Relaxed structures from a DFT study of interstitial H near the interface of SiO2 on Si(001) under 1.5% biaxial tension

They can include metastable forms and reference structures, such as a clean host or a free molecule. Learned potentials proposed many of the starting structures, and made any amorphous part.

A periodic cell (H7O69Si133, net moment 1 μB), relaxed in r2SCAN:
209
Lattice="11.0519 0 0 0 11.0519 0 0.5807 0.1501 29.684" pbc="T T T"
O 2.851 8.318 0.167
O 8.445 2.743 0.262
Si 4.457 4.174 0.649
Si 1.693 7.216 0.614
Si 3.976 9.45 0.635
Si 1.311 1.283 0.708
Si 9.292 9.246 0.722
Si 7.354 1.602 0.772
Si 7.581 7.504 0.757
Si 9.563 3.818 0.85
Si 2.869 5.505 1.846
Si 5.667 8.334 1.916
Si 2.862 0.023 1.968
Si 5.757 2.815 2.046
Si 8.443 5.603 1.95
Si 0.091 8.332 1.953
Si 8.423 11.011 2.064
Si 0.051 2.645 2.153
Si 4.294 6.874 3.239
Si 4.289 1.403 3.3
Si 1.509 4.144 3.288
Si 9.858 6.89 3.344
Si 1.468 9.706 3.33
Si 7.08 4.231 3.373
Si 6.949 9.713 3.369
Si 9.776 1.282 3.482
Si 2.897 2.779 4.648
Si 2.895 8.277 4.599
Si 8.403 8.291 4.644
Si 5.619 0.039 4.716
Si 8.418 2.779 4.709
Si 0.164 5.512 4.689
Si 5.641 5.554 4.686
Si 0.138 11.011 4.777
Si 1.521 1.396 6.032
Si 7.019 1.414 6.047
Si 9.825 4.137 6.038
Si 4.269 4.157 6.019
Si 1.54 6.912 6.007
Si 7.033 6.928 6.024
Si 4.24 9.665 6.005
Si 9.771 9.638 6.054
Si 5.644 2.789 7.378
Si 11.191 2.758 7.392
Si 2.901 5.537 7.378
Si 8.421 5.525 7.353
Si 5.641 8.31 7.364
Si 11.181 8.265 7.361
Si 2.88 11.051 7.365
Si 8.406 11.062 7.38
Si 4.261 1.395 8.694
Si 9.794 1.381 8.74
Si 1.524 4.142 8.722
Si 7.044 4.158 8.719
Si 4.28 6.923 8.734
Si 9.808 6.887 8.705
Si 1.492 9.668 8.707
Si 7.01 9.693 8.723
Si 8.408 8.274 10.018
Si 2.912 2.765 10.066
Si 8.409 2.775 10.084
Si 5.676 5.537 10.069
Si 11.184 5.507 10.054
Si 2.878 8.31 10.068
Si 11.179 11.037 10.072
Si 5.622 11.095 10.052
Si 1.536 1.371 11.4
Si 6.976 1.419 11.421
Si 4.306 4.149 11.417
Si 9.813 4.15 11.429
Si 1.516 6.879 11.394
Si 7.059 6.916 11.416
Si 9.767 9.635 11.373
Si 4.244 9.733 11.406
Si 11.219 2.747 12.721
Si 2.943 5.533 12.747
Si 11.126 8.212 12.701
Si 5.651 8.345 12.679
Si 8.335 11.009 12.666
Si 8.44 5.536 12.795
Si 2.885 11.086 12.827
Si 5.645 2.815 12.852
Si 9.74 1.331 13.911
Si 4.327 6.994 14.05
Si 1.444 9.575 13.997
Si 1.577 4.121 14.069
Si 6.983 9.672 14.092
Si 4.264 1.438 14.242
Si 7.068 4.216 14.204
Si 9.81 6.892 14.187
Si 11.033 10.916 15.225
Si 8.513 2.711 15.369
Si 11.266 5.458 15.436
Si 2.846 8.283 15.372
Si 5.822 5.839 15.485
Si 8.379 8.326 15.464
Si 5.668 11.067 15.513
Si 3.08 3.035 15.594
O 1.051 0.896 15.925
Si 10.269 3.684 16.616
Si 7.385 1.165 16.746
Si 4.255 4.71 16.701
Si 1.804 6.644 16.736
Si 4.083 9.751 16.703
Si 9.518 9.91 16.724
Si 7.013 7.233 17.045
Si 0.83 2.034 17.057
O 2.344 2.639 17.063
O 3.039 5.688 17.264
O 8.467 11.074 17.255
H 3.186 10.674 17.458
O 5.08 4.056 17.949
O 6.856 2.051 18.018
H 9.869 4.061 17.987
O 1.036 7.292 18.024
O 10.122 9.116 18.032
Si 5.49 8.652 18.168
O 11.389 1.234 18.375
Si 6.403 3.468 18.665
O 7.639 4.536 18.661
O 9.657 6.554 18.743
Si 10.731 7.786 18.75
Si 8.081 6.103 18.907
O 6.099 9.952 18.997
O 4.917 7.622 19.324
Si 11.125 1.226 19.965
O 5.949 3.17 20.173
O 11.151 8.248 20.245
O 9.529 1.176 20.309
O 4.827 0.792 20.529
O 0.751 2.576 20.517
O 7.808 6.363 20.502
Si 5.786 10.546 20.478
O 0.709 10.896 20.554
O 3.357 2.925 20.791
Si 4.688 7.791 20.926
Si 4.839 2.344 21.005
O 1.739 4.989 21.12
O 7.202 11.019 21.08
O 3.162 7.346 21.24
Si 11.088 9.561 21.195
Si 1.894 3.364 21.341
O 5.019 9.349 21.286
Si 8.747 0.247 21.401
O 9.519 9.877 21.476
O 5.656 6.843 21.805
Si 2.436 6.133 22.038
Si 7.124 6.183 21.966
O 7.043 4.624 22.428
O 5.335 2.525 22.539
O 0.794 9.245 22.58
O 8.833 1 22.817
O 1.643 2.917 22.87
O 3.584 5.328 22.85
H 6.82 9.229 23.006
O 1.4 6.75 23.111
O 7.909 6.996 23.13
Si 6.297 3.529 23.378
H 2.076 3.385 23.592
Si 0.713 8.089 23.706
O 10.236 7.753 24.034
O 7.318 2.602 24.229
Si 8.223 1.253 24.281
O 5.393 4.366 24.43
Si 4.014 5.197 24.391
Si 8.768 7.297 24.471
O 7.356 10.99 24.729
O 4.198 6.661 25.039
O 2.793 4.344 25.051
O 1.435 8.59 25.05
O 9.491 1.517 25.254
O 8.869 5.902 25.307
O 8.148 8.507 25.382
O 5.618 8.912 25.471
H 2.902 10.612 25.483
Si 7.051 9.681 25.661
O 0.822 2.755 25.884
Si 4.703 7.738 26.144
Si 2.245 9.477 26.139
Si 2.103 3.638 26.335
Si 10.382 2.28 26.363
O 9.583 3.657 26.735
Si 9.153 5.231 26.754
O 3.395 8.482 26.765
O 3.235 2.697 27.004
O 5.463 4.168 27.137
O 5.564 6.867 27.228
O 1.212 10.071 27.25
O 7.041 10.312 27.166
O 1.682 4.827 27.334
O 10.374 6.081 27.439
O 10.621 1.171 27.539
O 5.456 1.451 27.455
O 7.774 5.371 27.588
Si 4.683 2.854 27.707
Si 6.179 5.474 27.81
Si 6.251 0.232 28.197
Si 11.276 10.899 28.24
Si 0.622 5.585 28.285
O 10.148 9.882 28.833
O 1.432 6.797 28.991
H 7.871 7.413 29.008
O 5.191 10.354 29.003
O 7.325 0.952 29.166
O 4.492 3.169 29.288
O 11.113 4.5 29.333
H 2.433 2.348 29.382
O 5.886 5.404 29.41
O 1.022 0.31 29.565

A periodic cell (H7O69Si133, charge -1), relaxed in r2SCAN:
209
Lattice="11.0519 0 0 0 11.0519 0 0.5807 0.1501 29.684" pbc="T T T"
O 2.828 8.334 0.183
O 8.43 2.76 0.271
Si 1.67 7.225 0.608
Si 3.943 9.474 0.643
Si 1.304 1.299 0.705
Si 4.452 4.197 0.659
Si 7.576 7.526 0.729
Si 9.287 9.277 0.693
Si 7.332 1.634 0.787
Si 9.559 3.837 0.826
Si 2.856 5.521 1.845
Si 8.435 5.623 1.928
Si 5.659 8.35 1.895
Si 0.074 8.351 1.944
Si 2.838 0.036 1.987
Si 11.087 2.659 2.144
Si 5.743 2.839 2.066
Si 8.413 11.028 2.054
Si 4.289 6.889 3.229
Si 4.28 1.412 3.306
Si 1.5 4.151 3.28
Si 9.848 6.901 3.332
Si 1.451 9.713 3.335
Si 7.08 4.254 3.371
Si 6.943 9.72 3.356
Si 9.767 1.293 3.476
Si 2.887 2.787 4.646
Si 2.889 8.284 4.594
Si 8.394 8.297 4.635
Si 5.614 0.042 4.711
Si 8.412 2.789 4.704
Si 0.155 5.52 4.677
Si 5.635 5.569 4.68
Si 0.124 11.02 4.776
Si 1.516 1.399 6.029
Si 7.016 1.417 6.04
Si 9.823 4.141 6.032
Si 4.266 4.163 6.01
Si 1.537 6.912 5.998
Si 7.03 6.935 6.02
Si 9.763 9.64 6.049
Si 4.237 9.667 6.001
Si 8.418 5.526 7.346
Si 5.64 2.789 7.369
Si 11.188 2.76 7.388
Si 2.898 5.537 7.37
Si 5.639 8.311 7.362
Si 11.177 8.265 7.352
Si 2.877 11.051 7.359
Si 8.4 11.062 7.374
Si 4.262 1.391 8.688
Si 9.794 1.376 8.734
Si 1.525 4.138 8.717
Si 7.044 4.152 8.71
Si 4.28 6.918 8.727
Si 9.809 6.883 8.698
Si 1.491 9.661 8.698
Si 7.011 9.69 8.72
Si 11.185 5.501 10.048
Si 8.41 8.267 10.012
Si 5.622 11.09 10.048
Si 2.913 2.758 10.06
Si 8.407 2.767 10.076
Si 5.676 5.527 10.061
Si 2.877 8.302 10.059
Si 11.179 11.028 10.063
Si 1.54 1.357 11.39
Si 6.982 1.408 11.419
Si 4.311 4.137 11.412
Si 9.815 4.137 11.417
Si 1.521 6.868 11.387
Si 7.063 6.902 11.406
Si 9.773 9.623 11.369
Si 4.246 9.72 11.396
Si 11.221 2.731 12.708
Si 2.946 5.519 12.741
Si 11.134 8.198 12.698
Si 5.652 8.326 12.665
Si 8.343 10.996 12.663
Si 5.649 2.8 12.85
Si 8.443 5.518 12.785
Si 2.888 11.07 12.817
Si 9.754 1.315 13.908
Si 4.334 6.976 14.042
Si 1.456 9.559 13.996
Si 1.581 4.097 14.056
Si 6.989 9.646 14.076
Si 4.269 1.413 14.234
Si 7.076 4.199 14.201
Si 9.819 6.868 14.174
Si 11.04 10.893 15.225
Si 8.521 2.689 15.366
Si 11.271 5.427 15.425
Si 2.86 8.264 15.371
Si 8.379 8.29 15.442
Si 5.829 5.823 15.479
Si 5.671 11.032 15.498
Si 3.08 3.008 15.583
O 1.05 0.852 15.962
Si 10.281 3.652 16.615
Si 7.389 1.125 16.724
Si 4.263 4.68 16.684
Si 1.813 6.615 16.717
Si 4.105 9.716 16.716
Si 9.52 9.869 16.699
Si 7.033 7.202 17.038
Si 0.838 2.002 17.086
O 2.35 2.617 17.051
O 3.047 5.658 17.242
O 8.473 11.038 17.228
H 3.206 10.649 17.453
O 5.081 4.011 17.922
O 6.843 1.999 17.986
H 9.885 4.041 17.983
O 1.043 7.254 17.999
O 10.13 9.065 17.989
Si 5.54 8.639 18.183
O 0.36 1.234 18.421
Si 6.401 3.416 18.645
O 7.641 4.475 18.595
O 9.666 6.505 18.697
Si 10.734 7.741 18.728
Si 8.093 6.036 18.889
O 6.128 9.954 18.996
O 5.013 7.594 19.334
Si 11.116 1.226 20.017
O 5.941 3.099 20.14
O 11.165 8.214 20.207
O 9.514 1.226 20.33
O 4.756 0.75 20.487
O 7.821 6.255 20.466
Si 5.78 10.548 20.479
O 0.749 2.575 20.563
O 0.658 10.874 20.601
O 3.348 2.929 20.727
Si 4.785 7.755 20.946
Si 4.808 2.303 20.975
O 7.15 11.133 21.083
O 1.764 4.994 21.17
O 3.252 7.307 21.205
Si 10.989 9.514 21.167
O 9.401 9.831 21.217
O 5.088 9.322 21.297
Si 8.72 0.236 21.37
Si 1.916 3.367 21.36
O 5.75 6.821 21.824
Si 7.2 6.089 21.98
Si 2.511 6.141 22.058
O 6.994 4.505 22.342
O 5.276 2.462 22.513
O 0.538 9.184 22.606
O 8.905 0.84 22.843
O 1.736 2.883 22.883
O 3.657 5.317 22.855
O 1.543 6.831 23.126
O 8.072 6.763 23.105
Si 6.286 3.442 23.339
H 2.143 3.375 23.605
H 8.795 8.826 23.602
Si 0.759 8.091 23.787
O 7.306 2.476 24.141
Si 8.245 1.155 24.282
O 5.417 4.277 24.428
Si 4.076 5.17 24.401
Si 8.838 7.549 24.411
O 10.506 7.508 24.463
O 7.402 10.911 24.789
O 1.661 8.831 24.903
O 2.821 4.346 25.046
O 4.275 6.621 25.072
O 9.491 1.531 25.251
O 8.766 6.014 25.311
O 5.626 8.924 25.497
O 8.139 8.416 25.737
H 3.093 10.744 25.722
Si 7.092 9.63 25.77
O 0.817 2.784 25.856
Si 4.732 7.739 26.163
Si 2.345 9.561 26.161
Si 10.365 2.337 26.339
Si 2.082 3.677 26.319
O 9.588 3.724 26.69
Si 9.111 5.32 26.686
O 3.406 8.465 26.783
O 3.188 2.744 27.046
O 5.415 4.222 27.157
O 1.215 10.091 27.228
O 6.991 10.35 27.24
O 1.643 4.88 27.293
O 5.564 6.9 27.294
O 10.63 1.226 27.529
O 5.419 1.502 27.463
O 10.323 6.123 27.477
O 7.772 5.341 27.634
Si 4.648 2.903 27.717
Si 6.19 5.5 27.829
Si 6.193 0.284 28.218
Si 11.283 10.94 28.202
Si 0.581 5.612 28.26
O 10.153 9.931 28.822
O 1.409 6.804 29
H 7.867 7.426 28.983
O 5.111 10.43 29.032
O 7.255 1.001 29.207
O 4.482 3.191 29.311
O 11.13 4.502 29.329
H 2.45 2.383 29.415
O 5.893 5.419 29.441
O 1.037 0.335 29.539

A periodic cell (H7O69Si133, charge -1), relaxed in r2SCAN:
209
Lattice="11.0519 0 0 0 11.0519 0 0.5807 0.1501 29.684" pbc="T T T"
O 2.828 8.319 0.148
O 8.42 2.754 0.251
Si 4.436 4.206 0.618
Si 1.66 7.223 0.586
Si 3.95 9.457 0.609
Si 1.276 1.303 0.665
Si 7.567 7.518 0.73
Si 9.275 9.276 0.682
Si 7.322 1.619 0.754
Si 9.538 3.829 0.834
Si 2.844 5.516 1.826
Si 2.825 0.029 1.935
Si 8.423 5.615 1.934
Si 0.068 8.348 1.926
Si 5.648 8.34 1.892
Si 5.733 2.841 2.025
Si 8.399 11.024 2.042
Si 11.075 2.647 2.135
Si 4.28 6.876 3.221
Si 4.267 1.408 3.269
Si 1.493 4.141 3.267
Si 9.846 6.898 3.324
Si 1.453 9.708 3.312
Si 6.935 9.713 3.349
Si 7.066 4.237 3.361
Si 9.758 1.282 3.468
Si 2.884 2.777 4.632
Si 2.885 8.279 4.583
Si 8.392 8.292 4.63
Si 5.603 0.043 4.692
Si 8.406 2.78 4.697
Si 0.153 5.513 4.669
Si 5.628 5.556 4.674
Si 0.125 11.011 4.763
Si 1.515 1.391 6.022
Si 7.01 1.408 6.033
Si 4.263 4.15 6.006
Si 9.82 4.134 6.025
Si 1.536 6.905 5.992
Si 7.028 6.925 6.015
Si 9.766 9.633 6.044
Si 4.236 9.663 5.991
Si 8.42 5.519 7.345
Si 5.641 2.78 7.37
Si 11.188 2.754 7.383
Si 2.898 5.529 7.368
Si 5.639 8.306 7.357
Si 11.181 8.256 7.35
Si 2.878 11.044 7.357
Si 8.401 11.056 7.37
Si 4.265 1.381 8.691
Si 9.796 1.369 8.734
Si 1.528 4.13 8.718
Si 7.049 4.144 8.712
Si 4.284 6.91 8.726
Si 9.815 6.874 8.7
Si 1.497 9.65 8.699
Si 7.015 9.682 8.721
Si 8.419 8.261 10.016
Si 2.919 2.751 10.064
Si 8.412 2.76 10.084
Si 5.684 5.523 10.064
Si 11.192 5.494 10.055
Si 2.885 8.293 10.067
Si 11.186 11.02 10.063
Si 5.628 11.081 10.055
Si 1.55 1.342 11.394
Si 6.985 1.403 11.432
Si 4.32 4.131 11.416
Si 9.827 4.128 11.428
Si 1.529 6.86 11.402
Si 7.075 6.896 11.413
Si 9.781 9.62 11.375
Si 4.258 9.708 11.41
Si 11.235 2.713 12.714
Si 11.145 8.2 12.711
Si 5.674 8.321 12.684
Si 8.35 10.99 12.673
Si 2.962 5.509 12.754
Si 8.454 5.514 12.795
Si 2.901 11.063 12.831
Si 5.652 2.799 12.868
Si 9.762 1.304 13.92
Si 1.474 9.554 14.018
Si 1.608 4.067 14.061
Si 4.363 6.962 14.058
Si 7.007 9.647 14.104
Si 7.09 4.196 14.217
Si 9.826 6.87 14.184
Si 4.277 1.406 14.26
Si 11.048 10.888 15.246
Si 8.535 2.686 15.379
Si 11.294 5.415 15.392
Si 2.903 8.264 15.38
Si 5.849 5.812 15.515
Si 8.393 8.293 15.478
Si 5.697 11.045 15.529
Si 3.081 2.98 15.634
O 1.042 0.87 15.973
Si 10.29 3.676 16.611
Si 4.297 4.645 16.724
Si 1.852 6.581 16.672
Si 4.122 9.739 16.742
Si 9.543 9.868 16.741
Si 7.416 1.14 16.775
Si 0.802 2.002 17.115
O 2.327 2.604 17.094
Si 7.022 7.236 17.082
O 3.073 5.633 17.238
O 8.486 11.033 17.257
H 3.191 10.682 17.424
O 1.042 7.201 17.921
O 6.9 2.035 18.038
O 5.115 4.01 17.983
H 9.875 4.098 17.961
O 10.184 9.051 18.002
Si 5.533 8.688 18.251
O 11.269 1.238 18.406
O 7.67 4.532 18.647
Si 6.453 3.446 18.71
O 9.683 6.517 18.744
Si 10.793 7.718 18.722
Si 8.108 6.093 18.929
O 6.139 9.952 19.108
O 4.932 7.615 19.342
Si 11.174 1.141 20.043
O 6.053 3.179 20.231
O 11.382 8.12 20.161
O 0.867 10.796 20.447
O 0.923 2.475 20.482
O 7.824 6.35 20.514
O 9.683 1.118 20.632
O 5.077 0.778 20.735
Si 5.939 10.455 20.67
O 3.494 2.878 20.813
Si 4.68 7.758 20.949
Si 11.153 9.477 21.044
O 9.581 9.71 21.034
Si 4.984 2.345 21.116
O 1.792 4.915 21.079
O 3.148 7.31 21.216
Si 2.01 3.296 21.326
O 5.003 9.292 21.358
O 7.35 10.618 21.351
Si 8.891 11.145 21.745
O 5.641 6.772 21.795
Si 2.404 6.103 21.999
Si 7.145 6.212 21.988
O 7.145 4.681 22.532
O 0.781 9.213 22.498
O 8.263 1.459 22.632
O 5.37 2.66 22.656
O 1.751 2.874 22.864
O 3.546 5.339 22.856
O 1.338 6.715 23.048
H 9.555 10.715 23.034
O 7.881 7.129 23.107
Si 6.333 3.651 23.503
H 2.185 3.365 23.567
Si 0.7 8.089 23.637
O 10.241 7.77 24.055
Si 8.087 1.411 24.209
Si 3.982 5.291 24.392
Si 8.746 7.385 24.448
O 7.211 2.763 24.536
O 5.415 4.585 24.465
O 7.301 11.086 24.704
O 4.083 6.776 25.013
O 1.468 8.591 24.969
O 9.473 1.581 25.086
O 2.81 4.381 25.071
O 8.801 5.981 25.289
O 8.142 8.606 25.351
O 5.61 8.967 25.428
H 2.832 10.683 25.414
Si 7.032 9.772 25.611
O 0.791 2.788 25.829
Si 4.669 7.82 26.104
Si 2.208 9.524 26.061
Si 10.327 2.307 26.236
Si 2.063 3.664 26.308
O 9.547 3.69 26.657
Si 9.094 5.256 26.703
O 3.385 8.596 26.746
O 3.164 2.712 27.021
O 5.383 4.197 27.121
O 7.01 10.357 27.143
O 5.514 6.903 27.175
O 1.144 10.089 27.166
O 1.621 4.85 27.306
O 10.54 1.185 27.422
O 10.305 6.092 27.437
O 5.399 1.473 27.452
O 7.714 5.372 27.55
Si 4.626 2.876 27.692
Si 6.12 5.506 27.759
Si 11.224 10.943 28.146
Si 6.214 0.259 28.172
Si 0.566 5.601 28.257
O 10.121 9.927 28.802
O 1.385 6.808 28.975
H 7.859 7.407 28.985
O 5.17 10.367 28.989
O 7.281 0.977 29.156
O 4.47 3.186 29.282
O 11.087 4.514 29.325
H 2.436 2.413 29.41
O 5.835 5.447 29.37
O 0.995 0.387 29.451

A periodic cell (H7O69Si133, charge -1), relaxed in r2SCAN:
209
Lattice="11.0519 0 0 0 11.0519 0 0.5807 0.1501 29.684" pbc="T T T"
O 2.852 8.313 0.159
O 8.441 2.738 0.258
Si 4.461 4.176 0.643
Si 1.69 7.212 0.6
Si 3.985 9.441 0.617
Si 1.316 1.269 0.7
Si 9.301 9.241 0.709
Si 7.352 1.592 0.756
Si 9.556 3.813 0.85
Si 7.586 7.497 0.75
Si 2.865 5.5 1.837
Si 0.093 8.326 1.948
Si 5.668 8.324 1.909
Si 2.873 0.017 1.959
Si 5.76 2.813 2.038
Si 8.439 5.597 1.953
Si 0.047 2.632 2.143
Si 8.423 11.004 2.052
Si 4.291 6.867 3.233
Si 4.292 1.4 3.293
Si 1.505 4.135 3.278
Si 9.858 6.885 3.341
Si 1.472 9.702 3.322
Si 7.078 4.224 3.374
Si 6.949 9.707 3.361
Si 9.772 1.274 3.477
Si 2.895 2.773 4.641
Si 2.894 8.272 4.596
Si 8.401 8.286 4.641
Si 5.619 0.034 4.71
Si 8.417 2.772 4.708
Si 0.162 5.504 4.684
Si 5.635 5.547 4.683
Si 0.136 11.005 4.77
Si 1.517 1.391 6.027
Si 7.016 1.408 6.046
Si 9.822 4.131 6.037
Si 4.263 4.151 6.017
Si 1.537 6.905 6.004
Si 7.028 6.924 6.021
Si 4.238 9.662 6.001
Si 9.769 9.634 6.052
Si 5.64 2.783 7.377
Si 11.188 2.753 7.391
Si 2.896 5.532 7.378
Si 8.416 5.52 7.351
Si 5.636 8.306 7.364
Si 11.176 8.259 7.361
Si 2.874 11.046 7.361
Si 8.403 11.057 7.38
Si 4.253 1.39 8.693
Si 9.79 1.377 8.742
Si 1.517 4.137 8.726
Si 7.038 4.154 8.719
Si 4.272 6.921 8.735
Si 9.8 6.881 8.706
Si 1.487 9.663 8.706
Si 7.005 9.69 8.724
Si 8.399 8.269 10.021
Si 2.908 2.762 10.069
Si 8.403 2.773 10.086
Si 5.67 5.536 10.069
Si 11.174 5.501 10.058
Si 2.868 8.306 10.073
Si 11.174 11.031 10.073
Si 5.612 11.09 10.053
Si 1.531 1.364 11.4
Si 6.964 1.421 11.419
Si 9.803 4.149 11.438
Si 4.298 4.154 11.419
Si 1.5 6.876 11.401
Si 7.049 6.913 11.424
Si 9.758 9.63 11.376
Si 4.238 9.725 11.412
Si 11.213 2.739 12.721
Si 11.105 8.202 12.717
Si 5.638 8.334 12.695
Si 8.315 11.002 12.657
Si 2.931 5.536 12.752
Si 8.428 5.538 12.809
Si 2.879 11.08 12.829
Si 5.644 2.828 12.853
Si 9.72 1.322 13.893
Si 1.442 9.559 13.999
Si 1.57 4.117 14.071
Si 4.311 6.986 14.074
Si 6.978 9.666 14.098
Si 4.269 1.443 14.227
Si 7.057 4.23 14.228
Si 9.781 6.893 14.221
Si 11.021 10.91 15.199
Si 8.514 2.708 15.361
Si 11.256 5.447 15.444
Si 2.839 8.284 15.397
Si 5.806 5.856 15.53
Si 8.335 8.325 15.513
Si 5.664 11.072 15.497
Si 3.095 3.04 15.585
O 1.038 0.949 15.808
Si 10.267 3.668 16.632
Si 7.38 1.166 16.733
Si 4.245 4.706 16.741
Si 4.05 9.809 16.694
Si 9.52 9.916 16.734
Si 1.783 6.638 16.754
Si 0.843 2.012 17.017
O 2.355 2.617 17.037
Si 6.899 7.307 17.114
O 8.489 11.104 17.24
O 3.011 5.672 17.271
H 3.106 10.784 17.31
O 6.85 2.087 17.965
O 5.047 4.048 17.999
H 9.848 4.047 17.997
O 0.973 7.264 18.019
O 10.115 9.121 18.04
O 0.404 1.111 18.283
Si 5.41 8.814 18.271
O 7.609 4.574 18.627
Si 6.405 3.475 18.675
O 9.573 6.562 18.721
Si 10.675 7.763 18.757
Si 7.992 6.145 18.93
O 6.148 10.159 18.878
O 4.747 7.981 19.472
Si 11.312 1.116 19.892
O 6.06 3.123 20.191
O 9.764 1.259 20.331
O 11.064 8.17 20.268
O 1.05 2.4 20.392
O 7.7 6.4 20.509
Si 6.037 10.605 20.459
O 0.812 10.745 20.45
O 4.915 0.736 20.627
O 7.409 0.305 20.837
O 3.526 2.952 20.837
O 3.189 6.949 20.958
Si 4.97 2.295 21.055
Si 4.566 8.016 21.173
Si 11.107 9.506 21.182
O 1.642 4.787 21.252
O 5.786 9.303 21.318
Si 8.896 0.372 21.37
Si 2.024 3.215 21.372
O 9.573 9.955 21.472
O 5.55 6.875 21.913
Si 2.469 5.992 21.974
Si 7.021 6.274 21.996
H 3.714 8.852 22.069
O 7.041 4.702 22.481
O 5.47 2.496 22.583
O 0.796 9.196 22.572
O 8.914 1.065 22.822
O 1.782 2.612 22.857
O 3.586 5.188 22.857
O 1.502 6.714 23.082
O 7.898 7.075 23.12
Si 6.358 3.563 23.414
H 2.094 3.139 23.599
Si 0.767 8.014 23.672
O 10.293 7.647 24.017
Si 8.259 1.271 24.27
O 7.407 2.654 24.27
Si 4.026 5.154 24.384
Si 8.79 7.304 24.438
O 5.411 4.334 24.485
O 7.375 10.995 24.665
O 4.203 6.633 25.018
O 1.445 8.546 25.039
O 2.811 4.322 25.089
O 9.507 1.47 25.293
O 8.829 5.912 25.306
O 8.225 8.549 25.353
O 5.676 8.879 25.419
H 2.881 10.609 25.427
Si 7.087 9.688 25.605
O 0.827 2.745 25.889
Si 4.732 7.726 26.087
Si 2.258 9.46 26.091
Si 2.107 3.625 26.349
Si 10.391 2.268 26.372
O 9.589 3.652 26.727
Si 9.142 5.226 26.734
O 3.441 8.501 26.718
O 3.217 2.675 27.044
O 7.047 10.326 27.117
O 5.451 4.157 27.153
O 5.578 6.861 27.2
O 1.235 10.056 27.227
O 1.674 4.807 27.357
O 10.364 6.074 27.427
O 5.452 1.444 27.46
O 10.652 1.175 27.566
O 7.774 5.344 27.598
Si 4.676 2.843 27.716
Si 6.176 5.471 27.796
Si 6.262 0.22 28.168
Si 11.307 10.882 28.223
Si 0.609 5.585 28.276
O 10.173 9.87 28.825
O 1.42 6.801 28.983
H 7.874 7.399 29.003
O 5.217 10.332 28.989
O 7.334 0.936 29.15
O 4.498 3.153 29.304
O 11.101 4.517 29.346
H 2.429 2.347 29.383
O 5.874 5.413 29.402
O 1.06 0.274 29.558
